Relaxed structures: MnGa

Shear strain was applied to MnGa between [100] and [010]. The strain is the decrease of the right angle between them, in hundredths of a radian. Only the atoms relaxed in the strained cells.

MnGa (Cmcm), spin-polarized, relaxed in r2SCAN:
{"group": "Cmcm", "cell": {"a": 2.866, "b": 10.02, "c": 4.078}, "sites": [["Ga", "4c", 0, 0.4191, 0.75], ["Mn", "4c", 0, 0.1652, 0.75]]}

MnGa (Cmcm), spin-polarized, relaxed in r2SCAN+rVV10:
{"group": "Cmcm", "cell": {"a": 2.849, "b": 9.944, "c": 4.064}, "sites": [["Ga", "4c", 0, 0.419, 0.75], ["Mn", "4c", 0, 0.1649, 0.75]]}

MnGa (Cmcm), spin-polarized, relaxed in HISS:
{"group": "Cmcm", "cell": {"a": 3.117, "b": 10.416, "c": 4.147}, "sites": [["Ga", "4c", 0, 0.4251, 0.75], ["Mn", "4c", 0, 0.1664, 0.75]]}

MnGa (Cmcm), +1.2% shear strain between [100] and [010], spin-polarized, relaxed in r2SCAN:
{"group": "P2_1/m", "cell": {"a": 2.866, "b": 4.077, "c": 5.195, "beta": 105.32}, "sites": [["Ga", "2e", 0.4199, 0.75, 0.8383], ["Mn", "2e", 0.1627, 0.75, 0.3305]]}

MnGa (Cmcm), +1.2% shear strain between [100] and [010], spin-polarized, relaxed in PBEsol:
{"group": "P2_1/m", "cell": {"a": 2.728, "b": 4.01, "c": 4.971, "beta": 105.24}, "sites": [["Ga", "2e", 0.4232, 0.75, 0.8347], ["Mn", "2e", 0.1559, 0.75, 0.3268]]}

MnGa (Cmcm), +1.2% shear strain between [100] and [010], spin-polarized, relaxed in r2SCAN+rVV10:
{"group": "P2_1/m", "cell": {"a": 2.85, "b": 4.063, "c": 5.156, "beta": 105.35}, "sites": [["Ga", "2e", 0.4199, 0.75, 0.838], ["Mn", "2e", 0.1622, 0.75, 0.3298]]}

MnGa (Cmcm), +2.4% shear strain between [100] and [010], spin-polarized, relaxed in r2SCAN:
{"group": "P2_1/m", "cell": {"a": 2.866, "b": 4.077, "c": 5.179, "beta": 104.68}, "sites": [["Ga", "2e", 0.4203, 0.75, 0.8381], ["Mn", "2e", 0.1602, 0.75, 0.3303]]}

MnGa (Cmcm), +2.4% shear strain between [100] and [010], spin-polarized, relaxed in PBEsol:
{"group": "P2_1/m", "cell": {"a": 2.729, "b": 4.01, "c": 4.955, "beta": 104.6}, "sites": [["Ga", "2e", 0.4289, 0.75, 0.8345], ["Mn", "2e", 0.1487, 0.75, 0.3271]]}

MnGa (Cmcm), +2.4% shear strain between [100] and [010], spin-polarized, relaxed in r2SCAN+rVV10:
{"group": "P2_1/m", "cell": {"a": 2.85, "b": 4.063, "c": 5.139, "beta": 104.72}, "sites": [["Ga", "2e", 0.4208, 0.75, 0.8379], ["Mn", "2e", 0.1596, 0.75, 0.3299]]}

MnGa (Cmcm), +3.6% shear strain between [100] and [010], spin-polarized, relaxed in r2SCAN:
{"group": "P2_1/m", "cell": {"a": 2.866, "b": 4.077, "c": 5.162, "beta": 104.04}, "sites": [["Ga", "2e", 0.421, 0.75, 0.838], ["Mn", "2e", 0.1577, 0.75, 0.3304]]}

MnGa (Cmcm), +3.6% shear strain between [100] and [010], spin-polarized, relaxed in PBEsol:
{"group": "P2_1/m", "cell": {"a": 2.729, "b": 4.01, "c": 4.94, "beta": 103.96}, "sites": [["Ga", "2e", 0.4349, 0.75, 0.8342], ["Mn", "2e", 0.1413, 0.75, 0.3275]]}

MnGa (Cmcm), +3.6% shear strain between [100] and [010], spin-polarized, relaxed in r2SCAN+rVV10:
{"group": "P2_1/m", "cell": {"a": 2.85, "b": 4.063, "c": 5.123, "beta": 104.08}, "sites": [["Ga", "2e", 0.4218, 0.75, 0.8378], ["Mn", "2e", 0.1567, 0.75, 0.3299]]}

MnGa (Cmcm), +3.6% shear strain between [100] and [010], spin-polarized, relaxed in HSE06:
{"group": "P2_1/m", "cell": {"a": 2.963, "b": 4.153, "c": 5.379, "beta": 103.91}, "sites": [["Ga", "2e", 0.418, 0.75, 0.8429], ["Mn", "2e", 0.1649, 0.75, 0.3371]]}

MnGa (Cmcm), +3.6% shear strain between [100] and [010], spin-polarized, relaxed in HISS:
{"group": "P2_1/m", "cell": {"a": 3.115, "b": 4.146, "c": 5.382, "beta": 104.74}, "sites": [["Ga", "2e", 0.4226, 0.75, 0.8505], ["Mn", "2e", 0.1628, 0.75, 0.334]]}
